Relaxed structures from a DFT study of As substituting for Si at the coincidence interface of B20 CoSi(001) with O-terminated α-quartz SiO2(0001)

They can include metastable forms and reference structures, such as a clean host or a free molecule. Learned potentials proposed many of the starting structures, and made any amorphous part.

A periodic cell (AsCo81O84Si115, net moment 21.9 μB), relaxed in r2SCAN with the first 53 atoms held:
281
Lattice="8.7644 0 0 -4.3822 17.5288 0 0.4487 0.4788 22.386" pbc="T T T"
Si 4.961 2.106 0.055
Si 5.24 7.024 0.192
Co 1.742 8.999 0.379
Si 0.798 11.449 0.407
Si 0.875 2.585 0.453
Si -3.545 15.672 0.505
Si 0.904 15.664 0.513
Co 1.72 0.313 0.612
Co 6.08 4.742 0.554
Co 1.71 4.808 0.555
Si 0.775 6.864 0.585
Co 6.117 9.206 0.722
Co 1.696 13.531 0.729
Co 6.09 0.322 0.773
Co -2.66 13.545 0.801
Si -0.496 4.602 1.247
Si 8.269 0.207 1.279
Si -0.508 8.976 1.32
Si 3.877 13.313 1.329
Si 3.868 0.141 1.441
Co 3.057 2.437 1.383
Si 3.843 4.599 1.356
Co -1.408 6.84 1.446
Co 3.075 6.915 1.446
Si 3.875 9.056 1.356
Co -1.292 11.284 1.366
Si -0.504 13.457 1.439
Co 7.423 2.461 1.516
Co 2.893 11.208 1.535
Co -1.381 15.606 1.588
Co 3.031 15.618 1.562
Si 5.923 9.866 20.24
Si 1.779 1.91 20.289
Si 1.935 6.838 20.293
Si 1.665 12.05 20.29
Si -2.712 14.77 20.303
Si 1.408 17.558 20.334
Si 5.902 5.007 20.362
O 5.599 11.293 20.96
O 2.257 5.487 21.055
O 2.32 0.68 21.152
O 5.605 1.396 21.216
O 0.958 2.953 21.24
O -2.026 13.551 21.185
O 5.63 6.295 21.336
O 5.339 15.816 21.296
O 1.158 16.252 21.252
O 1.503 8 21.426
O 6.083 8.739 21.401
O 1.635 10.843 21.438
O 1.351 13.187 21.415
O 6.093 3.86 21.544
Si -2.283 12.115 22.076
Co 0.806 1.561 2.697
Si 1.694 3.797 2.692
Si 6.023 3.768 2.679
Co 0.797 5.923 2.731
Co 5.163 5.915 2.713
Si 6.02 8.146 2.742
Si 1.683 8.169 2.706
Co 0.768 10.272 2.668
Co 5.172 1.572 2.751
Co 5.17 10.332 2.791
Si -2.743 12.508 2.77
Si 1.653 12.555 2.792
Co 0.785 14.707 2.849
Co 5.141 14.702 2.797
Si -2.73 16.943 2.781
Si 1.677 16.928 2.8
Si -1.348 5.956 3.534
Si -1.372 10.343 3.532
Si 3.023 1.589 3.559
Si 7.425 1.586 3.567
Co -0.431 3.711 3.642
Co 3.918 3.711 3.617
Si 3.032 5.968 3.552
Co -0.443 8.102 3.632
Co 3.921 8.102 3.643
Si 3.027 10.338 3.584
Si -1.367 14.726 3.638
Si 3.027 14.728 3.624
Co -0.449 12.46 3.668
Co 3.897 12.476 3.707
Co -0.443 16.877 3.704
Co 3.92 16.878 3.702
Co 6.111 4.623 4.849
Co 1.703 0.278 4.928
Co 6.113 0.279 4.926
Si 5.209 2.404 4.949
Co 1.714 4.636 4.881
Si 5.227 6.763 4.937
Co 1.71 9.041 4.893
Co 6.085 9.012 4.896
Co -2.677 13.405 4.931
Si 0.851 2.4 4.974
Si 0.843 6.765 4.956
Si 0.828 11.149 4.984
Si 5.235 11.162 4.987
Co 1.724 13.4 4.964
Si -3.552 15.553 5.011
Si 0.83 15.553 5.048
Si 3.808 0.203 5.835
Si 8.225 0.219 5.846
Co 2.974 2.436 5.841
Co 7.338 2.464 5.802
Si -0.525 4.603 5.766
Si 3.84 4.579 5.754
Co -1.399 6.819 5.781
Co 2.976 6.823 5.808
Si -0.551 8.975 5.763
Si 3.847 8.954 5.781
Co -1.394 11.201 5.834
Si -0.519 13.346 5.799
Si 3.855 13.363 5.83
Co -1.414 15.623 5.843
Co 2.935 11.234 5.867
Co 2.944 15.628 5.867
Co 5.144 1.494 7.049
Co 5.149 5.901 7.049
Co 0.764 1.543 7.117
Co 0.815 5.9 7.112
Si 6.037 8.13 7.115
Co 0.811 10.227 7.092
Co 5.133 10.28 7.104
Co 5.136 14.697 7.147
Si 6.028 3.723 7.168
Si 1.664 3.752 7.169
Si 1.682 8.113 7.169
Si -2.736 12.516 7.181
Co 0.828 14.661 7.181
Si -2.766 16.911 7.235
Si 1.636 16.94 7.316
Si 1.654 12.467 7.419
Si -1.406 14.619 7.799
Si 7.434 5.981 7.938
Si 7.323 1.576 7.959
Co 3.894 3.72 7.956
Co -0.462 3.757 7.976
Si 3.014 5.946 7.958
Co -0.469 8.087 7.959
Co 3.893 8.081 8.047
Si 2.995 10.287 7.96
Si -1.274 10.389 8.015
Co 3.926 12.463 8.003
Co -0.553 12.553 8.006
Si 3.006 14.708 7.973
Si 3.108 1.581 8.052
Co 3.842 16.956 8.097
Co -0.518 16.77 8.221
Co 6.09 4.703 9.147
Co 6.122 9.044 9.183
Co 1.701 0.342 9.279
Si 5.295 6.802 9.341
Co -2.719 13.391 9.345
Co 1.706 4.648 9.38
Si 0.832 6.827 9.438
Co 1.735 8.952 9.384
Si 0.789 2.402 9.486
Co 0.662 11.143 9.509
Si 5.237 11.117 9.458
Co 1.714 15.969 9.49
Co 5.679 0.676 9.554
Co 2 13.419 9.573
Co -0.262 14.514 9.748
Si -2.426 15.684 9.703
Co 7.288 2.556 9.917
Si 4.004 4.716 9.936
Co 4.143 15.188 9.866
Si -0.531 9.113 10.022
Co 2.959 11.113 9.988
Si 8.09 0.366 10.221
Co 3.065 2.45 10.21
Co 2.996 6.751 10.193
Co -1.326 6.971 10.202
Si 4.003 9.061 10.161
As -0.636 4.616 10.257
Si -1.032 12.351 10.395
Si -0.717 17.62 10.462
Si 4.095 12.971 10.56
Si 1.635 14.712 11.341
Si 5.812 1.97 11.401
Si 1.563 10.095 11.436
Si 1.987 5.303 11.571
O 4.013 8.118 11.598
O 4 17.622 11.842
O 4.376 2.644 11.947
O -1.3 12.095 12.005
O -0.996 17.09 12.026
O 7.172 6.876 12.07
O 4.345 12.837 12.191
O 0.203 14.82 12.166
O 0.144 9.946 12.299
O 0.663 5.475 12.481
O 2.684 14.83 12.584
O 2.933 4.609 12.689
O 6.535 1.688 12.846
O 2.534 9.869 12.755
Si -0.647 6.197 13.138
Si 3.507 8.627 13.086
Si -0.641 11.114 13.116
Si -0.421 16.013 13.098
Si 7.942 0.924 13.166
Si 3.798 3.414 13.29
Si 3.67 13.772 13.319
O 0.33 1.961 13.636
O 2.704 7.43 13.808
O 7.39 5.033 14.018
O 4.711 9.145 13.989
O -1.728 10.357 13.996
O 0.376 11.977 14.019
O 4.777 14.648 14.049
O 0.67 16.78 13.993
O 2.9 2.365 14.103
O -1.483 15.294 14.064
O 4.938 4.074 14.167
O 0.048 7.237 14.179
O 2.864 12.85 14.354
O 3.22 17.455 14.384
Si 1.468 2.052 14.792
Si 1.497 7.157 14.87
Si 5.943 9.623 14.902
Si 6.224 4.559 15.005
Si -2.67 14.661 14.954
Si 1.561 12.258 15.079
Si 1.814 17.087 15.092
O 1.555 0.611 15.497
O -2.369 13.162 15.501
O 1.781 5.726 15.555
O 6.541 8.325 15.646
O 2.008 10.886 15.792
O 1.146 3.193 15.883
O 6.687 3.271 15.858
O 2.108 15.737 15.915
O 5.701 0.786 16.027
O 5.784 5.781 15.974
O 1.478 8.302 15.986
O 5.466 10.704 16.002
O 1.034 13.325 16.176
O -2.969 15.586 16.228
Si 1.43 4.588 16.648
Si 5.852 12.136 16.641
Si 6.047 7.2 16.696
Si -3.017 17.116 16.725
Si 6.028 2.159 16.834
Si 1.541 9.691 16.761
Si 1.456 14.688 16.946
O 4.636 7.714 17.316
O 4.484 12.676 17.309
O 0.093 10.067 17.369
O 4.669 2.744 17.479
O 0.086 4.987 17.458
O 4.325 17.318 17.469
O 0.126 15.352 17.554
O 2.691 4.465 17.654
O -1.739 17.308 17.69
O 7.194 7.032 17.828
O -1.741 11.954 17.753
O 2.633 9.479 17.921
O 7.125 1.875 17.975
O 2.565 14.354 18.076
Si 3.795 8.497 18.449
Si 3.766 3.609 18.51
Si -0.652 10.988 18.46
Si -0.691 16.388 18.495
Si 8.147 0.8 18.612
Si -0.549 5.993 18.555
Si 3.76 13.383 18.565
O 0.343 17.451 19.133
O 0.686 1.539 19.156
O 4.774 9.515 19.218
O 0.453 11.884 19.238
O 4.749 4.636 19.319
O 0.652 6.78 19.278
O 4.9 14.195 19.344
O 3.023 2.648 19.546
O 3.197 7.414 19.465
O -1.412 10.016 19.503
O 3.063 12.263 19.525
O -1.501 15.448 19.515
O 7.322 5.161 19.626
O 2.92 17.533 19.741

A periodic cell (AsCo81O84Si115, net moment 20.5 μB), relaxed in r2SCAN with the first 53 atoms held:
281
Lattice="8.7644 0 0 -4.3822 17.5288 0 0.4487 0.4788 22.386" pbc="T T T"
Si 4.961 2.106 0.055
Si 5.24 7.024 0.192
Co 1.742 8.999 0.379
Si 0.798 11.449 0.407
Si 0.875 2.585 0.453
Si -3.545 15.672 0.505
Si 0.904 15.664 0.513
Co 1.72 0.313 0.612
Co 6.08 4.742 0.554
Co 1.71 4.808 0.555
Si 0.775 6.864 0.585
Co 6.117 9.206 0.722
Co 1.696 13.531 0.729
Co 6.09 0.322 0.773
Co -2.66 13.545 0.801
Si -0.496 4.602 1.247
Si 8.269 0.207 1.279
Si -0.508 8.976 1.32
Si 3.877 13.313 1.329
Si 3.868 0.141 1.441
Co 3.057 2.437 1.383
Si 3.843 4.599 1.356
Co -1.408 6.84 1.446
Co 3.075 6.915 1.446
Si 3.875 9.056 1.356
Co -1.292 11.284 1.366
Si -0.504 13.457 1.439
Co 7.423 2.461 1.516
Co 2.893 11.208 1.535
Co -1.381 15.606 1.588
Co 3.031 15.618 1.562
Si 5.923 9.866 20.24
Si 1.779 1.91 20.289
Si 1.935 6.838 20.293
Si 1.665 12.05 20.29
Si -2.712 14.77 20.303
Si 1.408 17.558 20.334
Si 5.902 5.007 20.362
O 5.599 11.293 20.96
O 2.257 5.487 21.055
O 2.32 0.68 21.152
O 5.605 1.396 21.216
O 0.958 2.953 21.24
O -2.026 13.551 21.185
O 5.63 6.295 21.336
O 5.339 15.816 21.296
O 1.158 16.252 21.252
O 1.503 8 21.426
O 6.083 8.739 21.401
O 1.635 10.843 21.438
O 1.351 13.187 21.415
O 6.093 3.86 21.544
Si -2.283 12.115 22.076
Co 0.813 1.566 2.699
Co 5.179 1.574 2.749
Si 1.699 3.798 2.693
Si 6.032 3.771 2.683
Co 0.805 5.923 2.731
Co 5.168 5.913 2.715
Si 6.026 8.146 2.745
Si 1.685 8.17 2.706
Co 0.77 10.274 2.667
Co 5.177 10.328 2.79
Si -2.733 12.508 2.771
Si 1.657 12.557 2.795
Co 5.148 14.698 2.798
Si -2.724 16.946 2.779
Si 1.69 16.936 2.812
Co 0.791 14.712 2.854
Si -1.341 5.958 3.534
Si -1.367 10.343 3.536
Si 3.037 1.593 3.56
Si 7.431 1.582 3.572
Co -0.426 3.71 3.642
Co 3.929 3.714 3.621
Si 3.041 5.968 3.553
Co -0.438 8.105 3.632
Co 3.926 8.099 3.645
Si 3.034 10.335 3.581
Si -1.359 14.731 3.644
Si 3.038 14.734 3.63
Co -0.449 12.463 3.672
Co 3.912 12.47 3.693
Co -0.433 16.875 3.715
Co 3.94 16.887 3.685
Co 1.725 0.283 4.925
Co 1.734 4.634 4.885
Co 6.122 4.628 4.856
Si 0.855 6.768 4.949
Si 5.233 6.762 4.947
Co 1.716 9.043 4.89
Co 6.088 9.011 4.903
Co -2.663 13.405 4.934
Co 6.11 0.292 4.951
Si 0.868 2.404 4.972
Si 5.226 2.411 4.957
Si 0.833 11.153 4.981
Si 5.245 11.16 4.988
Co 1.732 13.392 4.958
Si -3.542 15.559 5.011
Si 0.853 15.562 5.066
Si 8.239 0.217 5.834
Co 3.005 2.434 5.846
Co 7.352 2.469 5.805
Si -0.512 4.605 5.757
Si 3.863 4.58 5.765
Co -1.389 6.817 5.786
Co 2.987 6.823 5.812
Si -0.548 8.976 5.761
Si 3.851 8.955 5.784
Co -1.388 11.209 5.844
Si 3.882 13.349 5.793
Si -0.505 13.358 5.812
Si 3.835 0.217 5.852
Co 2.941 11.229 5.866
Co -1.407 15.636 5.852
Co 2.982 15.622 5.877
Co 0.774 1.541 7.112
Co 5.189 1.524 7.086
Si 1.683 3.739 7.148
Co 0.822 5.9 7.097
Co 5.18 5.891 7.079
Si 6.043 8.132 7.119
Co 0.813 10.221 7.088
Co 5.131 10.282 7.108
Si 6.078 3.738 7.213
Si 1.688 8.114 7.168
Si -2.728 12.521 7.196
Co 0.81 14.688 7.187
Co 5.16 14.697 7.15
Si -2.728 16.933 7.248
Si 1.634 16.975 7.328
Si 1.621 12.441 7.386
Si -1.388 14.637 7.83
Si 7.448 5.99 7.947
Si 7.384 1.554 7.969
Co 3.926 3.72 7.976
Co -0.432 3.788 7.964
Si 3.03 5.945 7.952
Co -0.46 8.092 7.954
Si 2.994 10.288 7.972
Si -1.262 10.4 8.034
Co 3.909 12.454 7.991
Co -0.548 12.556 8.028
As 2.999 14.706 8.022
Si 3.13 1.59 8.059
Co 3.891 8.069 8.065
Co 3.884 16.957 8.101
Co -0.514 16.82 8.248
Co 6.124 9.058 9.18
Co 1.696 0.423 9.287
Co 1.704 4.634 9.299
Co 6.159 4.722 9.255
Si 5.301 6.819 9.351
Co 1.74 8.935 9.386
Co -2.726 13.397 9.36
Si 0.692 2.431 9.533
Si 0.813 6.811 9.462
Co 0.679 11.13 9.511
Si 5.234 11.13 9.465
Co 1.778 16.065 9.504
Co 5.469 0.873 9.647
Co 1.928 13.369 9.63
Si -2.478 15.737 9.685
Co -0.276 14.596 9.806
Co 7.168 2.678 9.857
Si 4.029 4.731 9.941
Co 4.147 15.152 9.948
Si -0.523 9.099 10.026
Co 2.967 11.087 10.022
Co -1.335 6.986 10.144
Co 3.032 2.505 10.229
Si -0.504 4.732 10.205
Co 2.965 6.7 10.241
Si 4.015 9.05 10.165
Si 3.29 17.74 10.222
Si -0.991 12.415 10.399
Si -0.82 17.66 10.536
Si 4.089 12.939 10.616
Si 1.651 14.817 11.336
Si 5.72 2.183 11.433
Si 1.889 5.135 11.446
Si 1.631 10.038 11.461
O 4.032 8.064 11.582
O 3.833 17.721 11.799
O 0.202 4.961 11.919
O 4.282 2.852 11.996
O 7.103 6.796 12.019
O -1.282 12.107 12
O 0.184 14.898 12.123
O -1.118 17.11 12.084
O 4.333 12.819 12.247
O 0.177 9.975 12.274
O 2.642 14.805 12.638
O 2.526 4.567 12.834
O 2.521 9.718 12.818
O 6.499 1.888 12.856
Si -0.696 5.995 12.961
Si 7.867 1.031 13.144
Si 3.636 8.591 13.094
Si -0.559 11.164 13.102
Si -0.456 16.036 13.106
Si 3.648 3.528 13.355
Si 3.677 13.788 13.355
O 0.34 1.976 13.611
O 0.462 6.855 13.689
O 4.896 9.252 13.815
O 0.5 12.069 13.914
O 7.357 5.011 14.026
O 3.025 7.398 13.994
O 4.804 14.704 14.011
O 0.644 16.831 13.963
O 4.784 4.311 14.149
O -1.547 10.417 14.107
O -1.443 15.267 14.11
O 2.917 2.375 14.198
O 3.149 17.559 14.365
O 2.959 12.878 14.468
Si 1.444 2.045 14.804
Si 1.635 7.071 14.774
Si 6.045 9.639 14.868
Si 6.143 4.57 14.987
Si -2.67 14.655 14.956
Si 1.603 12.268 15.077
Si 1.778 17.094 15.079
O 1.514 0.601 15.499
O -2.404 13.142 15.481
O 1.837 5.734 15.638
O 6.575 8.28 15.57
O 6.544 3.206 15.739
O 1.23 8.307 15.727
O 1.964 10.852 15.747
O 2.096 15.716 15.849
O 1.097 3.2 15.877
O 5.837 5.758 16.033
O 5.496 10.66 15.995
O 5.642 0.727 16.082
O 1.03 13.305 16.183
O -2.976 15.567 16.239
Si 1.481 9.606 16.642
Si 5.863 12.104 16.63
Si 1.423 4.567 16.677
Si 6.103 7.205 16.688
Si -3.02 17.099 16.73
Si 5.993 2.128 16.818
Si 1.47 14.683 16.92
O 4.713 7.708 17.336
O 4.504 12.622 17.328
O 0.094 10.006 17.366
O 4.669 2.725 17.511
O 0.073 4.969 17.467
O 4.329 17.3 17.484
O 0.155 15.355 17.554
O 2.673 4.417 17.683
O 2.624 9.303 17.732
O -1.704 11.936 17.715
O -1.727 17.299 17.671
O 7.261 7.073 17.808
O 7.163 1.898 17.901
O 2.604 14.357 18.027
Si 3.811 8.473 18.43
Si -0.637 10.959 18.44
Si 3.769 3.594 18.536
Si -0.682 16.382 18.488
Si 8.152 0.819 18.592
Si -0.539 5.999 18.554
Si 3.773 13.373 18.554
O 0.693 1.558 19.139
O 0.338 17.45 19.136
O 4.732 9.535 19.23
O 0.463 11.851 19.23
O 4.747 4.639 19.321
O 0.665 6.778 19.271
O 4.905 14.19 19.339
O 3.203 7.411 19.463
O -1.427 10.002 19.479
O 3.056 12.269 19.517
O -1.503 15.443 19.502
O 3.045 2.637 19.582
O 7.313 5.181 19.615
O 2.912 17.569 19.722

A slab (AsCo81O84Si115, net moment 17.2 μB), relaxed in r2SCAN with the first 53 atoms held:
281
Lattice="8.7644 0 0 -4.3822 17.5288 0 0 0 35.24" pbc="T T F"
Si 1.779 1.91 15.223
Si 1.935 6.838 15.227
Si 5.923 9.866 15.174
Si 1.665 12.05 15.224
Si -2.712 14.77 15.237
Si 5.79 0.029 15.268
Si 5.902 5.007 15.296
O 5.599 11.293 15.894
O 2.257 5.487 15.989
O 2.32 0.68 16.086
O -2.026 13.551 16.119
O 5.605 1.396 16.151
O 0.958 2.953 16.174
O -3.425 15.816 16.23
O 1.158 16.252 16.186
O 5.63 6.295 16.271
O 6.083 8.739 16.335
O 1.351 13.187 16.349
O 1.503 8 16.36
O 1.635 10.843 16.373
O 6.093 3.86 16.478
Si -2.283 12.115 17.011
Si 5.41 2.585 17.376
Si 5.689 7.503 17.513
Co 2.191 9.478 17.699
Si 1.246 11.928 17.727
Si 1.324 3.064 17.773
Si 1.353 16.142 17.834
Si -3.097 16.15 17.826
Co 2.169 0.791 17.932
Co 6.529 5.221 17.875
Co 2.159 5.287 17.875
Si 1.224 7.343 17.906
Co -2.199 9.685 18.043
Co 2.145 14.01 18.05
Co 6.538 0.801 18.093
Co -2.212 14.024 18.121
Si -0.047 0.686 18.599
Si -0.047 5.081 18.567
Si -0.059 9.455 18.641
Si 4.325 13.792 18.649
Co 3.506 2.916 18.703
Si 4.292 5.077 18.677
Si 4.324 9.534 18.676
Co -0.844 11.763 18.687
Si 4.316 0.619 18.761
Co 7.871 2.94 18.836
Co -0.959 7.318 18.767
Co 3.523 7.393 18.766
Si -0.055 13.936 18.759
Co 3.342 11.687 18.855
Co -0.933 16.084 18.909
Co 3.48 16.097 18.883
O 3.841 3.49 6.536
O -0.76 5.768 6.502
O 3.687 8.117 6.612
O -0.442 11.122 6.561
O -0.391 16.172 6.606
O 7.129 1.283 6.724
O 3.472 12.952 6.709
O 6.384 2.27 7.752
O 1.079 4.444 7.755
O 1.138 9.522 7.784
O 2.355 15.029 7.894
O 2.38 5.023 8.035
Si -0.19 5.53 7.993
O 1.039 14.417 8.017
Si 3.524 3.78 8.1
Si 3.523 8.788 8.071
O 2.446 10.084 8.075
Si -0.081 10.65 8.06
Si 3.442 13.76 8.104
Si -0.117 15.637 8.099
Si 7.635 1.363 8.262
O 4.829 14.46 8.54
O 0.285 1.995 8.619
O 4.852 9.466 8.68
O 0.422 6.81 8.758
O -1.328 9.938 8.79
O -1.362 14.912 8.825
O 2.883 2.527 8.908
O 4.749 4.412 8.938
O 7.406 4.906 8.922
O 2.997 7.631 9.076
O 0.455 11.794 9.06
O 0.416 16.815 9.072
O 7.341 0.171 9.295
O 2.976 12.815 9.331
Si 6.135 9.559 9.647
Si -2.729 14.594 9.6
Si 1.499 2.196 9.67
Si 6.109 4.522 9.795
Si 1.607 7.196 9.773
Si 1.656 12.22 10.036
Si 1.653 17.11 10.053
O 6.427 8.147 10.384
O -2.519 13.22 10.431
O 1.637 0.838 10.512
O 6.426 3.104 10.525
O 1.098 8.46 10.645
O 1.167 3.407 10.687
O -3.099 15.752 10.662
O 1.89 5.974 10.789
O 5.814 10.652 10.802
O 2.117 15.765 10.814
O 2.127 10.932 10.895
O 5.864 5.636 10.95
O 5.539 0.686 11.129
O 1.073 13.331 11.069
Si -2.838 12.087 11.517
Si -2.987 17.12 11.492
Si 1.471 4.67 11.627
Si 6.085 7.11 11.56
Si 1.509 9.649 11.632
Si 5.984 2.115 11.729
Si 1.546 14.664 11.841
O 4.737 7.593 12.317
O 4.553 12.427 12.31
O 0.134 10.053 12.372
O 4.406 17.279 12.363
O 4.738 2.747 12.522
O 0.105 4.93 12.459
O -1.694 17.077 12.46
O 2.697 4.411 12.642
O -1.656 12.008 12.64
O 0.276 15.274 12.616
O 7.245 1.902 12.724
O -1.479 7.047 12.661
O 2.62 9.179 12.699
O 2.723 14.293 12.89
Si 8.182 0.795 13.449
Si 3.841 8.4 13.373
Si -0.637 11.012 13.386
Si -0.649 16.324 13.413
Si 3.781 3.596 13.492
Si -0.536 6.006 13.468
Si 3.833 13.283 13.465
O 0.702 1.518 14.086
O 0.283 17.454 14.11
O 0.656 6.791 14.221
O 4.749 9.493 14.164
O 0.44 11.907 14.207
O 4.72 4.654 14.304
O 4.942 14.136 14.267
O -1.428 10.051 14.431
O 3.053 2.635 14.542
O 3.243 7.378 14.459
O 3.066 12.246 14.476
O -1.493 15.45 14.474
O 7.266 0.055 14.584
O 7.303 5.211 14.552
Co 1.252 2.034 20.023
Si 6.476 4.248 20.008
Si 2.147 4.277 20.017
Co 5.62 6.395 20.033
Si 2.136 8.649 20.03
Co 1.223 10.752 19.994
Co 5.622 2.05 20.086
Co 1.256 6.405 20.055
Si 6.482 8.628 20.07
Co 5.625 10.806 20.119
Si -2.287 12.989 20.098
Si 2.109 13.036 20.115
Co -3.169 15.179 20.121
Si -2.28 17.413 20.116
Si 2.131 17.414 20.125
Co 1.239 15.19 20.169
Si 3.477 2.073 20.884
Si 7.873 2.07 20.901
Co 4.374 4.193 20.946
Si -0.891 6.439 20.859
Si 3.491 6.447 20.876
Si -0.913 10.83 20.864
Si 3.488 10.825 20.915
Si 3.488 15.205 20.947
Co 0.023 4.187 20.967
Co 0.009 8.588 20.968
Co 4.385 8.582 20.978
Co 0.008 12.946 20.999
Co 4.361 12.951 21.038
Si -0.916 15.202 20.967
Co 0.011 17.352 21.041
Co 4.374 17.357 21.03
Co 2.178 5.113 22.218
Co 6.566 5.114 22.182
Co -2.212 9.5 22.23
Co 2.182 9.523 22.214
Co 2.165 0.758 22.25
Co 6.57 0.761 22.27
Si 1.31 2.881 22.301
Si 5.667 2.89 22.291
Si 1.311 7.249 22.266
Si 5.694 7.25 22.277
Si 1.292 11.634 22.313
Si 5.7 11.643 22.338
Co -2.223 13.88 22.271
Co 2.192 13.883 22.282
Si -3.096 16.022 22.341
Si 1.295 16.031 22.369
Si -0.073 5.084 23.084
Si 4.312 5.068 23.091
Co -0.939 7.314 23.127
Co 3.452 7.3 23.129
Si -0.09 9.472 23.099
Si 4.33 9.451 23.124
Si -0.076 13.841 23.129
Si -0.073 0.697 23.162
Si 4.272 0.69 23.173
Co 3.439 2.928 23.171
Co 7.789 2.951 23.153
Co -0.933 11.684 23.184
Co 3.418 11.71 23.196
Si 4.322 13.835 23.176
Co -0.973 16.105 23.177
Co 3.42 16.085 23.205
Co 5.603 2.005 24.418
Co 1.248 6.377 24.404
Co 5.636 6.374 24.41
Si 2.157 8.604 24.436
Co 1.284 10.722 24.42
Co 1.237 2.016 24.457
Si 2.122 4.236 24.493
Si 6.509 4.262 24.524
Si 6.524 8.621 24.508
Co 5.635 10.764 24.475
Co 1.296 15.13 24.471
Co -3.162 15.16 24.497
Si -2.246 12.993 24.572
Si -2.286 17.382 24.611
Si 2.098 17.373 24.622
Si 2.141 12.964 24.651
Si -0.943 15.149 25.184
Si 3.468 2.074 25.342
Si 7.87 2.109 25.299
Co -0.01 4.241 25.329
Co 4.378 4.219 25.34
Si 3.528 6.439 25.308
Si -0.873 6.46 25.306
Co 4.402 8.542 25.338
Co 0 8.601 25.286
Co -0.039 13.04 25.321
Si 3.515 10.825 25.359
Si -0.784 10.865 25.434
Co 4.402 12.958 25.422
Si 3.505 15.131 25.393
Co 4.31 17.388 25.365
Co -0.04 17.348 25.462
Co 2.241 9.428 26.54
Co 6.486 0.983 26.644
Co 2.176 5.157 26.576
Co 6.559 5.204 26.613
Si 1.31 7.331 26.614
Co -2.167 9.51 26.613
Co 2.14 0.796 26.712
Co -2.205 13.909 26.775
Si 1.253 2.972 26.886
Si 5.67 7.296 26.941
Co 1.145 11.488 26.855
Si 5.745 11.599 26.938
Co 2.155 13.709 26.869
Co 2.211 16.253 26.86
Si 5.631 3.081 27.005
Co 0.205 15.134 27.052
Co -3.884 16.068 27.317
Si -0.109 0.874 27.44
Co 7.837 3.02 27.444
Si -1.611 16.29 27.368
Si 4.37 0.907 27.5
Co 3.434 3.02 27.471
Si 4.308 5.169 27.527
Co 3.416 7.3 27.487
Co -0.831 7.355 27.489
Si 4.376 9.422 27.523
Si -0.035 9.499 27.523
Co 3.506 11.548 27.497
Si -0.072 5.098 27.583
Si -0.281 13.014 27.606
Si 4.453 13.606 27.654
Si 1.586 6.371 28.742
Si 1.988 10.365 28.735
As 2.976 15.151 28.731
